Relaxed structures from a DFT study of the aqueous cleavage of the Si-N bond of Si(OH)3-NHSiH3 (a cluster model of silicon nitride) by H3PO4; 3 further explicit waters

They can include metastable forms and fragments. Learned potentials proposed many of the starting structures.

The reactants' complex (16 H, 1 N, 10 O, 1 P and 2 Si atoms, singlet), relaxed in B3LYP-D4 in a continuum of water:
30
pbc="F F F"
O -2.786 -0.044 2.328
Si -1.687 -0.513 1.236
O -2.358 -0.884 -0.187
O -0.691 -1.644 1.818
N -0.704 1.003 0.988
Si -1.096 2.538 1.896
O 1.166 -2.123 0.015
P 0.906 -2.027 -1.469
O 2.121 -1.322 -2.207
O 0.988 -3.525 -2.027
O -0.397 -1.38 -1.881
O 2.011 0.247 1.115
O 2.336 1.191 -1.475
O -0.415 1.351 -1.796
H -3.437 -0.658 2.701
H -1.705 -1.161 -0.896
H 0.019 -1.95 1.179
H 0.308 0.766 1.168
H -0.953 2.239 3.331
H -0.1 3.525 1.433
H -2.468 2.921 1.519
H -0.704 1.225 -0.043
H 2.238 -0.343 -1.966
H 0.739 -3.619 -2.962
H 1.869 -0.68 0.803
H 2.546 0.191 1.92
H 2.356 1.029 -0.505
H 1.409 1.466 -1.649
H -1.046 1.796 -2.381
H -0.464 0.386 -2.005

The products' complex (16 H, 1 N, 10 O, 1 P and 2 Si atoms, singlet), relaxed in B3LYP-D4 in a continuum of water:
30
pbc="F F F"
O 1.068 -0.879 -1.514
Si 1.734 0.329 -0.64
O 2.721 -0.18 0.544
O 2.551 1.208 -1.739
N -1.431 0.043 -2.655
Si -2.66 -1.259 -3.011
O 0.534 1.258 0.015
P -0.885 1.061 0.747
O -0.941 2.283 1.75
O -0.844 -0.253 1.494
O -1.978 1.236 -0.266
O 1.435 -0.457 2.896
O -0.309 -2.506 0.066
O 0.913 2.148 3.615
H 0.606 -1.596 -0.988
H 2.339 -0.333 1.449
H 3.049 1.987 -1.449
H -1.32 0.721 -3.421
H -3.917 -0.552 -3.315
H -2.738 -2.065 -1.781
H -2.142 -2.021 -4.162
H -0.485 -0.347 -2.454
H -1.691 0.586 -1.778
H 0.529 -0.518 2.49
H 1.541 -1.232 3.467
H -0.237 2.262 2.475
H 0.233 -3.093 0.614
H -0.581 -1.764 0.664
H 1.674 2.711 3.403
H 1.23 1.222 3.488

An intermediate (16 H, 1 N, 10 O, 1 P and 2 Si atoms, singlet), relaxed in B3LYP-D4 in a continuum of water:
30
pbc="F F F"
O 1.563 0.25 1.904
Si 1.333 -0.163 0.316
O 2.072 0.716 -0.891
O 0.597 -1.596 -0.067
N 3.022 -1.182 0.459
Si 3.248 -2.166 1.957
O -0.201 0.81 0.119
P -1.291 1.337 1.095
O -1.821 2.705 0.535
O -2.498 0.321 1.021
O -0.796 1.52 2.488
O -3.043 2.612 -1.752
O -2.112 -1.467 -0.845
O -1.372 0.582 -2.486
H 0.828 0.751 2.324
H 1.531 1.429 -1.259
H -0.356 -1.575 -0.289
H 3.797 -0.513 0.376
H 3.852 -1.293 2.979
H 1.946 -2.712 2.378
H 4.175 -3.269 1.614
H 3.098 -1.773 -0.377
H -2.331 2.672 -0.347
H -2.422 -0.398 0.317
H -3.953 2.286 -1.674
H -2.535 1.879 -2.177
H -2.002 -0.921 -1.656
H -2.746 -2.171 -1.053
H -0.811 0.574 -3.277
H -0.773 0.752 -1.73
